Relaxed structures from a DFT study of Ni substituting for Al at the asymmetric 35.4° grain boundary (1 -4 1)/(-11 -4 5) (Σ27) in CsCl-type NiAl

They can include metastable forms and reference structures, such as a clean host or a free molecule. Learned potentials proposed many of the starting structures, and made any amorphous part.

A form of the boundary (Al123Ni155), relaxed in r2SCAN:
278
Lattice="9.498 0 0.0017 -4.3173 10.99 0.0027 -0.1686 4.6983 31.4218" pbc="T T T"
Al 0.835 1.842 0.02
Ni 5.587 1.848 0.013
Ni -2.159 5.495 0
Al 2.59 5.495 0
Al 1.751 8.139 0.648
Ni 3.001 0.827 0.691
Al 7.772 0.805 0.72
Al -0.025 4.47 0.7
Ni 4.733 4.493 0.667
Ni -2.986 8.122 0.656
Al -0.833 7.103 1.345
Ni 3.911 7.105 1.308
Ni -3.889 10.784 1.34
Ni 2.143 3.472 1.352
Al 6.878 3.492 1.357
Al 0.851 10.799 1.355
Ni 1.301 6.085 2.008
Al 6.059 6.094 2.004
Ni 3.027 9.744 2.02
Al -1.704 9.769 2.001
Ni -0.501 2.483 2.057
Al 4.292 2.455 2.084
Ni 6.417 1.498 2.599
Al 5.222 8.764 2.636
Al 1.641 1.434 2.685
Ni -1.309 5.049 2.746
Al 3.45 5.081 2.702
Ni 0.495 8.752 2.656
Ni -2.11 7.685 3.312
Al 2.622 7.667 3.305
Al 0.851 4.106 3.381
Ni 5.613 4.132 3.397
Ni -0.522 11.423 3.406
Ni 4.215 11.443 3.406
Ni 2.908 3.07 3.985
Ni 4.776 6.671 3.997
Ni -3.034 10.441 3.964
Al 0.037 6.696 4.067
Al 1.822 10.587 4.052
Al 7.667 2.86 4.206
Ni 0.422 2.129 4.621
Ni 3.959 9.215 4.551
Al -0.773 9.29 4.624
Ni 5.1 2.106 4.656
Ni 2.171 5.686 4.772
Al 6.914 5.69 4.753
Ni 1.476 8.366 5.234
Al 6.121 8.356 5.268
Al 4.226 4.503 5.442
Ni -0.422 4.607 5.371
Al 2.523 1.353 5.687
Al 4.903 11.189 5.796
Ni 0.247 11.052 5.879
Ni -1.322 7.295 5.983
Ni 1.641 3.569 6.105
Ni 6.361 3.786 6.092
Al 3.568 7.251 6.057
Ni -2.15 10.142 6.296
Ni 2.713 10.26 6.267
Al 6.509 1.516 6.445
Al 0.888 6.529 6.815
Ni 5.923 6.565 6.908
Ni 8.811 2.53 6.993
Ni 4.194 2.561 7.079
Ni 0.045 8.958 7.085
Ni 4.807 9.087 7.057
Ni 2.847 5.114 7.293
Al 7.851 4.95 7.382
Ni -3.536 11.216 7.914
Ni 1.234 10.991 8.032
Al 2.453 8.865 8.059
Al 5.084 4.7 8.228
Ni -2.283 8.954 8.193
Al 1.665 2.528 8.305
Ni 0.534 4.691 8.343
Ni -0.981 6.959 8.391
Ni 3.889 6.97 8.433
Ni -1.172 11.503 8.429
Al 3.58 11.48 8.548
Ni 6.393 2.637 8.583
Ni 1.306 7.218 9.298
Al 6.055 7.283 9.32
Al -0.104 9.38 9.299
Ni 4.741 9.412 9.354
Ni 3.77 3.042 9.493
Al 8.564 3.101 9.527
Ni 7.148 5.135 9.643
Al 2.587 5.168 9.662
Al 0.728 12.044 9.999
Ni -4.025 12.029 10.087
Al -2.614 10.05 10.218
Ni 2.128 9.982 10.26
Al -0.138 5.712 10.524
Al 3.362 7.839 10.55
Ni -1.424 7.885 10.619
Ni 1.146 3.523 10.714
Ni 4.709 5.731 10.671
Al 5.806 3.565 10.837
Ni 2.935 12.514 10.97
Al -1.777 12.557 11.007
Al 4.241 10.436 11.428
Ni -0.495 10.419 11.463
Al 0.812 8.279 11.59
Ni 5.555 8.321 11.636
Ni 2.047 6.179 11.794
Al 6.816 6.179 11.812
Ni 3.338 4.012 11.85
Ni 8.086 4.046 11.892
Ni 4.653 1.931 12.244
Al -0.108 1.988 12.217
Ni -3.059 10.92 12.473
Al 1.677 10.902 12.492
Ni 2.953 8.811 12.749
Al -1.797 8.794 12.77
Ni -0.506 6.63 12.869
Al 4.209 6.629 12.89
Al 0.792 4.506 12.994
Ni 5.473 4.529 13.066
Ni 2.07 2.442 13.303
Al 6.817 2.448 13.294
Al -0.938 11.36 13.649
Ni 3.818 11.37 13.647
Ni 0.389 9.273 13.854
Al 5.116 9.28 13.864
Al 1.638 7.134 14.027
Ni 6.362 7.149 14.028
Ni 2.904 4.986 14.146
Al 7.651 5.008 14.177
Al 4.204 2.933 14.42
Ni 8.96 2.934 14.418
Al -3.515 11.842 14.732
Ni 1.234 11.852 14.744
Ni -2.22 9.736 14.995
Al 2.532 9.751 15.003
Al -0.941 7.605 15.134
Ni 3.799 7.615 15.148
Ni 0.31 5.465 15.267
Al 5.065 5.49 15.324
Ni 6.367 3.395 15.54
Al 1.627 3.382 15.553
Ni -1.349 12.304 15.88
Al 3.391 12.316 15.867
Al -0.047 10.208 16.096
Ni 4.708 10.234 16.154
Ni 1.218 8.083 16.272
Al 5.958 8.093 16.287
Al 2.485 5.947 16.418
Ni 7.238 5.962 16.425
Ni 3.784 3.846 16.676
Al 8.533 3.856 16.689
Ni -3.943 12.764 17.002
Al 0.814 12.765 17
Al -2.633 10.69 17.244
Ni 2.114 10.712 17.275
Ni -1.344 8.55 17.392
Al 3.379 8.564 17.394
Al -0.098 6.419 17.557
Ni 4.628 6.425 17.566
Ni 1.2 4.328 17.773
Al 5.955 4.338 17.772
Al -1.799 13.25 18.127
Ni 2.948 13.256 18.118
Ni -0.455 11.169 18.354
Al 4.226 11.192 18.427
Al 0.808 9.069 18.53
Ni 5.524 9.068 18.551
Ni 2.064 6.888 18.671
Al 6.814 6.904 18.65
Al 3.341 4.796 18.928
Ni 8.077 4.778 18.948
Al 5.126 13.711 19.203
Ni 0.365 13.768 19.176
Ni -3.068 11.652 19.528
Al -1.798 9.52 19.608
Ni 2.971 9.519 19.626
Ni 1.68 11.686 19.57
Ni -0.537 7.378 19.785
Al 4.206 7.419 19.831
Al 0.777 5.263 19.993
Ni 5.512 5.279 19.957
Al 6.795 3.141 20.413
Ni 2.082 3.184 20.45
Al -0.789 12.133 20.583
Ni 0.309 9.967 20.749
Ni 3.872 12.175 20.706
Ni 6.442 7.813 20.801
Al 1.655 7.859 20.87
Al 5.155 9.986 20.896
Al 7.632 5.648 21.202
Ni 2.89 5.717 21.16
Ni 9.042 3.669 21.333
Al 4.289 3.654 21.422
Al 2.43 10.53 21.759
Ni -2.13 10.563 21.777
Al -3.547 12.597 21.894
Ni 1.248 12.657 21.928
Ni 0.277 6.286 22.067
Al 5.122 6.318 22.121
Al -1.038 8.415 22.1
Ni 3.712 8.48 22.122
Ni -1.375 13.062 22.837
Al 1.437 4.218 22.872
Ni 6.19 4.195 22.992
Ni 1.129 8.728 22.987
Ni 5.999 8.74 23.029
Ni 4.484 11.008 23.077
Al 3.353 13.171 23.115
Ni 7.3 6.744 23.227
Al -0.066 10.998 23.192
Ni 3.784 4.707 23.389
Al 2.564 6.833 23.362
Ni 8.553 4.483 23.506
Al -2.833 10.748 24.038
Ni 2.17 10.584 24.128
Ni 4.972 6.74 24.335
Ni 0.824 13.137 24.341
Ni 0.211 6.611 24.363
Ni -3.794 13.168 24.427
Ni -0.906 9.134 24.512
Al 4.129 9.169 24.606
Al -1.492 14.182 24.975
Ni 7.168 5.557 25.125
Ni 2.304 5.438 25.153
Ni -1.343 11.912 25.328
Ni 3.377 12.129 25.316
Al 1.45 8.447 25.363
Ni 6.34 8.403 25.438
Ni 4.771 4.646 25.541
Al 0.115 4.509 25.624
Al 2.495 14.345 25.733
Ni 5.44 11.091 26.049
Al 0.792 11.196 25.978
Al -1.103 7.343 26.153
Ni 3.541 7.332 26.187
Ni 2.847 10.012 26.648
Al -1.896 10.008 26.667
Al 5.791 6.408 26.796
Ni -0.083 13.592 26.764
Ni 4.596 13.569 26.8
Ni 1.059 6.483 26.869
Al -2.649 12.838 27.215
Al 3.196 5.111 27.368
Ni 0.242 9.027 27.423
Al 4.981 9.002 27.353
Ni 2.11 12.628 27.435
Ni 8.052 5.257 27.456
Ni 0.803 4.255 28.015
Ni 5.539 4.276 28.015
Ni -0.595 11.566 28.023
Al 4.167 11.592 28.039
Al 2.396 8.032 28.115
Ni 7.128 8.013 28.108
Al 1.568 10.618 28.719
Ni 6.327 10.649 28.674
Al 3.377 14.264 28.736
Al -0.204 6.934 28.784
Ni 4.522 6.947 28.765
Ni -1.399 14.2 28.822
Al 0.726 13.243 29.336
Al 6.721 5.929 29.419
Ni 1.99 5.955 29.4
Al -1.041 9.604 29.416
Ni 3.717 9.613 29.412
Ni 5.519 13.215 29.363
Al 4.166 4.899 30.066
Ni 8.907 4.914 30.08
Ni 1.107 8.593 30.112
Al 5.851 8.595 30.076
Al -1.861 12.206 30.064
Ni 2.875 12.226 30.069
Al 5.042 11.228 30.72
Al -2.754 14.893 30.7
Ni 2.017 14.872 30.729
Al 3.267 7.559 30.772
Ni 8.004 7.576 30.765
Ni 0.285 11.205 30.754
Ni -0.57 13.851 31.407
Al 4.183 13.856 31.4

A form of the boundary (Al123Ni155), relaxed in r2SCAN:
278
Lattice="9.498 0 0.0071 -4.3173 10.99 0.0015 -0.3917 5.7645 31.3996" pbc="T T T"
Ni -2.159 5.495 0
Al 0.82 1.869 0.134
Ni 5.523 1.906 0.093
Ni -2.955 8.059 0.591
Al 1.8 8.098 0.615
Ni 2.954 0.848 0.718
Al 7.732 0.851 0.72
Al -0.017 4.533 0.71
Ni 4.691 4.491 0.719
Al -0.819 7.081 1.316
Ni 3.907 7.075 1.315
Ni -3.866 10.767 1.306
Al 0.89 10.784 1.287
Al 6.832 3.508 1.407
Ni 2.116 3.561 1.405
Al -1.66 9.722 1.876
Ni 3.092 9.737 1.884
Ni -0.569 2.577 1.991
Ni 1.331 6.093 2.049
Al 6.042 6.072 2.02
Al 4.178 2.474 2.103
Al 5.245 8.693 2.524
Ni 0.522 8.68 2.565
Ni 1.581 1.549 2.812
Ni 6.368 1.521 2.754
Ni -1.332 5.105 2.782
Al 3.473 5.154 2.81
Ni -0.494 11.403 3.204
Ni -2.152 7.677 3.259
Al 4.427 11.592 3.339
Ni 5.533 4.056 3.377
Al 2.633 7.702 3.446
Al 0.817 3.978 3.483
Ni -2.909 10.238 3.779
Al 1.776 10.334 3.851
Ni 4.887 6.812 4.024
Ni 3.012 3.183 4.113
Al 0.058 6.728 4.055
Al 7.771 3.09 4.173
Ni 3.983 9.477 4.308
Al -0.781 9.321 4.486
Ni 2.111 5.638 4.748
Al 6.754 5.469 4.884
Al 2.349 1.113 5.139
Ni 7.086 1.088 5.245
Al 5.075 2.556 5.355
Ni -0.505 4.874 5.421
Ni 1.224 8.383 5.431
Ni 0.397 2.595 5.543
Ni 4.312 4.852 5.479
Ni 0.411 11.168 5.526
Ni 5.292 11.167 5.543
Al 5.83 8.651 5.562
Ni -1.594 7.367 5.682
Ni 3.511 7.559 5.877
Al 2.966 9.936 6.391
Ni -1.792 10.101 6.403
Al 2.378 3.654 6.528
Ni 7.104 3.501 6.625
Ni 5.608 6.5 6.639
Ni 1.018 6.104 6.819
Ni 3.566 1.399 7.23
Al 8.464 1.4 7.162
Al -0.31 8.156 7.437
Al 3.367 6.005 7.633
Ni 0.681 10.239 7.573
Ni 5.53 10.305 7.638
Al -0.156 4.011 7.731
Ni -1.549 5.993 7.696
Ni 4.592 3.84 7.786
Ni 2.082 8.149 7.78
Ni -2.666 8.249 7.793
Al 5.89 1.672 7.9
Ni 1.179 1.868 8.069
Al 4.323 8.487 8.475
Ni 2.941 10.664 8.626
Al -1.694 10.527 8.673
Al 6.695 4.374 8.914
Ni 1.943 4.5 8.933
Ni 5.57 6.475 8.997
Ni 0.594 6.651 9.07
Al 3.244 2.432 9.299
Ni 8.003 2.356 9.273
Al 5.031 11.306 9.646
Ni 0.325 11.414 9.627
Al 1.277 9.121 9.775
Ni 2.887 7.039 9.942
Al -1.727 7.211 9.88
Ni 6.207 9.172 9.926
Ni -0.682 4.864 10.093
Al 4.13 4.91 10.114
Ni 5.444 2.821 10.326
Al 0.684 2.855 10.331
Al 2.444 11.743 10.708
Ni -2.32 11.787 10.683
Ni -1.013 9.625 10.871
Ni 3.696 9.582 10.885
Al 4.991 7.482 11.115
Ni 6.319 5.382 11.24
Al 1.487 5.458 11.21
Ni 0.246 7.549 11.301
Al 7.581 3.309 11.51
Ni 2.803 3.359 11.518
Al -0.182 12.202 11.785
Ni 4.592 12.249 11.822
Ni 1.154 10.118 12.03
Al 5.901 10.131 12.042
Ni -2.343 8.004 12.2
Al 2.42 7.994 12.224
Al -1.073 5.881 12.397
Ni 3.661 5.856 12.384
Ni 0.241 3.812 12.612
Al 4.994 3.788 12.605
Al -2.764 12.718 12.906
Ni 1.977 12.692 12.914
Ni -1.468 10.629 13.136
Al 3.286 10.588 13.135
Ni 4.577 8.492 13.336
Al -0.209 8.541 13.366
Ni 1.079 6.374 13.55
Al 5.85 6.37 13.516
Ni 7.133 4.272 13.739
Al 2.385 4.278 13.764
Ni -0.603 13.175 14.01
Al 4.131 13.178 14.026
Al 0.695 11.075 14.276
Ni 5.438 11.086 14.263
Ni 1.983 8.966 14.484
Al 6.73 8.97 14.471
Al 3.263 6.849 14.657
Ni -1.498 6.857 14.661
Al -0.206 4.746 14.882
Ni 4.554 4.745 14.863
Ni -3.206 13.638 15.143
Al 1.544 13.64 15.146
Al -1.894 11.547 15.385
Ni 2.867 11.537 15.414
Ni -0.614 9.446 15.62
Al 4.148 9.433 15.598
Al 0.665 7.335 15.8
Ni 5.426 7.323 15.777
Ni 1.945 5.231 15.983
Al 6.707 5.221 16.013
Al 3.269 3.128 16.251
Ni 8.018 3.131 16.255
Ni 0.259 12.023 16.534
Al 5.018 12.022 16.515
Al 1.55 9.919 16.74
Ni 6.31 9.911 16.736
Al -1.918 7.798 16.926
Ni 2.829 7.802 16.913
Ni -0.626 5.682 17.135
Al 4.117 5.694 17.121
Al 0.681 3.59 17.371
Ni 5.416 3.593 17.388
Al 2.428 12.49 17.634
Ni -2.32 12.496 17.658
Ni 3.733 10.394 17.848
Al -1.038 10.398 17.881
Al 5.022 8.227 18.031
Ni 0.236 8.276 18.062
Ni 6.281 6.139 18.261
Al 1.526 6.18 18.263
Ni 2.835 4.076 18.484
Al 7.576 4.05 18.492
Al -0.182 12.98 18.793
Ni 4.572 12.957 18.786
Ni 1.151 10.912 19.013
Al 5.886 10.887 19
Al 2.392 8.774 19.173
Ni 7.155 8.764 19.198
Al -1.088 6.637 19.356
Ni 3.659 6.65 19.367
Ni 0.22 4.519 19.575
Al 4.994 4.566 19.612
Ni 2.01 13.409 19.879
Al -2.768 13.459 19.887
Ni 4.567 9.219 20.096
Al 3.325 11.31 20.188
Ni -1.507 11.386 20.157
Al -0.179 9.287 20.282
Ni 5.826 7.143 20.526
Ni 1.116 7.187 20.512
Al 2.369 5.025 20.689
Ni 7.133 4.981 20.715
Ni -0.631 13.947 21.071
Al 4.129 13.914 21.066
Al 0.682 11.858 21.284
Ni 5.495 11.904 21.305
Ni -1.394 7.597 21.472
Al 6.54 9.557 21.517
Ni 1.925 9.729 21.455
Al 3.536 7.647 21.622
Ni 4.488 5.354 21.77
Al -0.218 5.462 21.751
Al 1.569 14.336 22.099
Ni -3.191 14.413 22.125
Ni 4.218 10.117 22.328
Ni -0.758 10.293 22.4
Ni 2.869 12.268 22.464
Al -1.883 12.394 22.484
Al 6.507 6.242 22.724
Ni 1.871 6.104 22.771
Al 0.489 8.281 22.922
Ni 3.633 14.901 23.329
Al -1.077 15.096 23.498
Ni 7.479 8.519 23.605
Ni 2.73 8.619 23.617
Ni 0.22 12.928 23.611
Ni 6.362 10.776 23.701
Al 4.968 12.757 23.666
Ni -0.717 6.463 23.76
Ni 4.131 6.529 23.824
Al 1.446 10.763 23.764
Al 5.122 8.612 23.96
Al -3.651 15.368 24.235
Ni 1.246 15.369 24.168
Ni 3.794 10.664 24.579
Ni -0.795 10.268 24.759
Ni -2.291 13.267 24.773
Al 2.434 13.114 24.869
Ni 6.605 6.667 24.995
Al 1.846 6.833 25.007
Ni 1.301 9.209 25.52
Ni 6.407 9.401 25.715
Al -1.017 8.117 25.836
Ni -0.48 5.601 25.855
Ni 4.401 5.6 25.871
Ni 0.5 11.916 25.918
Ni 4.415 14.173 25.855
Ni 3.589 8.385 25.966
Ni 5.317 11.894 25.977
Al -0.262 14.212 26.042
Ni -2.273 15.68 26.152
Al 2.463 15.655 26.258
Al -1.941 11.299 26.513
Ni 2.701 11.13 26.649
Al 5.593 7.447 26.911
Ni 0.829 7.291 27.089
Al -2.959 13.678 27.224
Al 4.755 10.04 27.343
Ni 1.8 13.586 27.285
Ni -0.075 9.956 27.373
Al 3.036 6.434 27.546
Ni 7.722 6.531 27.618
Al 3.996 12.79 27.914
Al 2.18 9.066 27.951
Ni -0.721 12.712 28.02
Al 0.386 5.176 28.059
Ni 6.965 9.091 28.139
Ni 5.307 5.365 28.194
Al 1.339 11.614 28.587
Ni 6.144 11.663 28.615
Ni -1.555 15.247 28.644
Ni 3.231 15.219 28.586
Ni 4.29 8.088 28.832
Al -0.433 8.075 28.874
Ni 3.482 10.675 29.348
Al 0.635 14.294 29.294
Al -1.229 10.697 29.377
Ni 5.381 14.191 29.406
Ni 1.72 7.031 29.514
Al 6.472 7.046 29.521
Ni 2.697 13.207 29.992
Al -2.019 13.26 29.99
Al 3.922 5.984 30.11
Ni 8.679 6.001 30.091
Ni 0.906 9.693 30.082
Al 5.631 9.687 30.081
Al 4.829 12.235 30.687
Ni 0.121 12.277 30.678
Al -2.92 15.917 30.678
Ni 1.858 15.921 30.679
Al 3.013 8.67 30.782
Ni 7.768 8.709 30.806
Ni -0.71 14.862 31.305
Al 3.992 14.899 31.263
Al 2.199 11.259 31.4

A form of the boundary (Al123Ni155), relaxed in r2SCAN:
278
Lattice="9.498 0 0.0029 -4.3173 10.99 0 -0.4269 5.7053 31.3946" pbc="T T T"
Ni -2.159 5.495 0
Al 2.59 5.495 0
Al 0.823 1.857 0.125
Ni 5.535 1.897 0.08
Ni -2.967 8.076 0.605
Al 1.795 8.092 0.615
Al 7.736 0.839 0.72
Ni 2.967 0.852 0.716
Al -0.017 4.516 0.712
Ni 4.715 4.498 0.688
Al -0.838 7.086 1.323
Ni 3.92 7.093 1.306
Ni -3.873 10.769 1.317
Al 0.881 10.792 1.3
Ni 2.115 3.539 1.413
Al 6.834 3.499 1.404
Al -1.663 9.742 1.894
Ni 3.088 9.724 1.899
Ni -0.558 2.556 1.99
Ni 1.312 6.08 2.049
Al 6.047 6.07 2.023
Al 4.211 2.48 2.094
Ni 0.525 8.687 2.556
Al 5.239 8.7 2.554
Al 3.465 5.147 2.72
Ni 1.604 1.536 2.809
Ni 6.381 1.508 2.75
Ni -1.322 5.074 2.768
Ni -2.179 7.683 3.275
Ni -0.496 11.433 3.264
Ni 5.536 4.086 3.442
Al 2.635 7.702 3.438
Al 4.463 11.588 3.375
Al 0.837 3.882 3.54
Ni -2.896 10.258 3.807
Al 1.775 10.33 3.853
Al -0.002 6.726 4
Ni 4.87 6.739 4.049
Al 7.737 3.085 4.142
Ni 3.111 3.208 4.09
Ni 3.967 9.453 4.351
Al -0.784 9.311 4.489
Ni 2.043 5.658 4.625
Al 6.857 5.505 4.866
Ni 7.161 1.034 5.238
Al 2.265 1.243 5.214
Al 5.102 2.403 5.285
Ni 1.2 8.309 5.435
Ni -0.408 4.865 5.464
Al 5.841 8.574 5.547
Ni 0.141 2.491 5.564
Al 4.107 4.931 5.58
Ni 0.433 11.073 5.567
Ni 5.301 11.079 5.603
Ni -1.552 7.375 5.71
Ni 3.504 7.481 5.936
Al 2.907 9.879 6.411
Ni -1.845 10.122 6.381
Ni 2.21 3.585 6.524
Ni 7.148 3.417 6.57
Ni 5.658 6.396 6.669
Al 1.271 6.022 6.831
Ni 3.575 1.367 7.22
Al 4.107 12.254 7.232
Al -0.342 8.193 7.492
Ni 0.681 10.23 7.634
Ni 4.609 3.746 7.658
Al -0.139 3.832 7.73
Ni -1.469 5.916 7.668
Ni 5.465 10.173 7.67
Ni 3.487 5.963 7.813
Ni 2.042 8.117 7.818
Ni -2.66 8.201 7.792
Al 5.875 1.639 7.915
Ni 1.176 1.689 8.027
Al 4.302 8.281 8.401
Al -1.738 10.485 8.664
Ni 2.943 10.588 8.659
Al 6.662 4.315 8.84
Ni 1.861 4.496 8.983
Ni 5.685 6.458 9.047
Ni 0.566 6.612 9.056
Al 3.187 2.462 9.223
Ni 7.956 2.291 9.305
Ni 0.25 11.42 9.64
Al 5.029 11.251 9.658
Al 1.231 9.112 9.806
Al -1.695 7.184 9.881
Ni 6.16 9.088 9.916
Al 4.092 4.923 10.019
Ni 2.792 7.069 10.01
Ni -0.72 4.798 10.062
Al 0.665 2.804 10.31
Ni 5.397 2.803 10.334
Al 2.394 11.7 10.711
Ni -2.318 11.762 10.667
Ni -1.052 9.591 10.872
Ni 3.678 9.553 10.905
Al 4.95 7.438 11.122
Ni 6.295 5.331 11.228
Al 1.447 5.415 11.212
Ni 0.232 7.521 11.317
Ni 2.797 3.334 11.484
Al 7.548 3.267 11.509
Al -0.209 12.184 11.797
Ni 4.563 12.205 11.811
Al 5.897 10.093 12.031
Ni 1.112 10.097 12.054
Ni -2.364 7.955 12.196
Al 2.396 7.973 12.248
Al -1.098 5.835 12.386
Ni 3.634 5.818 12.367
Ni 0.209 3.766 12.603
Al 4.964 3.762 12.591
Al -2.788 12.687 12.89
Ni 1.947 12.661 12.918
Ni -1.487 10.605 13.143
Al 3.262 10.555 13.141
Ni 4.564 8.463 13.338
Al -0.24 8.509 13.374
Ni 1.048 6.338 13.55
Al 5.823 6.33 13.506
Al 2.354 4.244 13.746
Ni 7.099 4.234 13.734
Al 4.107 13.141 14.025
Ni -0.634 13.155 14.002
Al 0.668 11.047 14.29
Ni 5.421 11.055 14.256
Ni 1.954 8.935 14.493
Al 6.711 8.94 14.471
Al 3.237 6.813 14.648
Ni -1.528 6.816 14.651
Ni 4.523 4.709 14.847
Al -0.235 4.708 14.878
Ni -3.228 13.605 15.136
Al 1.517 13.606 15.147
Al -1.915 11.518 15.386
Ni 2.842 11.507 15.42
Ni -0.638 9.413 15.633
Al 4.128 9.404 15.596
Al 0.636 7.296 15.798
Ni 5.401 7.287 15.761
Ni 1.921 5.192 15.974
Al 6.679 5.181 16.008
Al 3.247 3.093 16.247
Ni 7.991 3.094 16.258
Ni 0.24 11.99 16.547
Al 4.999 11.992 16.516
Al 1.526 9.886 16.747
Ni 6.292 9.883 16.743
Al -1.948 7.759 16.923
Ni 2.809 7.764 16.901
Ni -0.658 5.644 17.138
Al 4.095 5.652 17.104
Ni 5.398 3.544 17.392
Al 0.657 3.558 17.369
Al 2.409 12.455 17.648
Ni -2.336 12.466 17.66
Ni 3.716 10.361 17.844
Al -1.06 10.369 17.888
Al 5.004 8.19 18.02
Ni 0.199 8.236 18.056
Al 1.501 6.144 18.253
Ni 6.25 6.094 18.251
Ni 2.816 4.038 18.476
Al 7.551 4.012 18.504
Al -0.201 12.937 18.803
Ni 4.554 12.933 18.791
Ni 1.13 10.882 19.027
Al 5.861 10.864 19.009
Al 2.367 8.726 19.146
Ni 7.128 8.744 19.198
Ni 3.651 6.602 19.34
Al -1.133 6.607 19.363
Ni 0.2 4.495 19.583
Al 4.973 4.515 19.597
Al -2.785 13.432 19.885
Ni 1.966 13.365 19.91
Ni 4.531 9.178 20.077
Al 3.316 11.284 20.182
Ni -1.532 11.369 20.166
Al -0.187 9.261 20.273
Ni 1.086 7.146 20.489
Ni 5.815 7.108 20.522
Ni 7.081 4.937 20.727
Al 2.369 4.999 20.683
Ni -0.634 13.896 21.06
Al 4.098 13.895 21.084
Ni 5.484 11.901 21.332
Ni 1.971 9.63 21.384
Al 0.671 11.776 21.375
Ni -1.396 7.611 21.478
Al 6.459 9.515 21.513
Al 3.532 7.587 21.588
Al -0.265 5.448 21.736
Ni 4.513 5.279 21.754
Ni -3.192 14.408 22.089
Al 1.576 14.237 22.171
Ni 4.197 10.088 22.338
Ni -0.922 10.241 22.347
Ni 2.902 12.203 22.411
Al -1.899 12.384 22.554
Ni 1.82 6.111 22.735
Al 6.501 6.215 22.73
Al 0.461 8.418 22.993
Ni 3.588 15.011 23.367
Al -1.112 15.06 23.479
Ni 7.423 8.498 23.602
Ni 2.721 8.582 23.576
Ni 1.276 10.736 23.581
Ni -0.702 6.526 23.724
Ni 6.232 10.783 23.726
Al 4.903 12.867 23.664
Ni 0.155 12.953 23.736
Ni 4.082 6.469 23.76
Al 5.106 8.506 23.902
Al 0.656 4.445 24.162
Ni 1.188 15.332 24.175
Al 3.493 10.677 24.563
Ni -0.895 10.303 24.725
Ni -2.384 13.282 24.824
Ni 2.553 13.114 24.87
Ni 6.609 6.577 25.013
Al 1.857 6.82 24.984
Ni 1.259 9.218 25.458
Ni 6.315 9.324 25.684
Ni -0.538 5.62 25.791
Ni 4.331 5.626 25.827
Al -1.078 8.125 25.847
Al 0.656 11.768 25.814
Ni 4.622 14.208 25.83
Ni 5.171 11.834 25.93
Ni 3.563 8.39 25.959
Al -0.339 14.296 26.109
Al 2.498 15.456 26.18
Ni -2.398 15.665 26.156
Al -2.094 11.194 26.529
Ni 2.72 11.042 26.769
Al 5.547 7.388 26.905
Ni 0.797 7.246 27.044
Ni -0.107 9.96 27.345
Ni 1.652 13.491 27.304
Al -2.973 13.614 27.252
Al 4.766 9.973 27.394
Al 2.989 6.369 27.541
Ni 7.659 6.441 27.587
Al 3.927 12.817 27.855
Al 0.3 5.111 28.019
Al 2.128 8.997 27.956
Ni -0.773 12.613 27.952
Ni 5.26 5.266 28.13
Ni 6.942 9.017 28.119
Ni 6.085 11.625 28.626
Ni -1.618 15.191 28.644
Ni 3.159 15.163 28.586
Al 1.299 11.552 28.674
Al -0.475 7.999 28.84
Ni 4.239 8.012 28.838
Ni 3.451 10.619 29.345
Al 0.553 14.22 29.3
Al -1.283 10.629 29.371
Ni 5.321 14.143 29.404
Ni 1.675 6.975 29.495
Al 6.427 6.957 29.5
Al -2.071 13.2 29.99
Ni 2.648 13.16 29.981
Al 3.882 5.907 30.094
Ni 8.637 5.93 30.078
Ni 0.843 9.606 30.088
Al 5.602 9.613 30.071
Ni 0.048 12.201 30.706
Al 4.78 12.183 30.682
Ni 1.797 15.847 30.679
Al -2.972 15.86 30.674
Al 2.968 8.607 30.779
Ni 7.73 8.623 30.79
Ni -0.772 14.802 31.314
Al 3.94 14.842 31.269
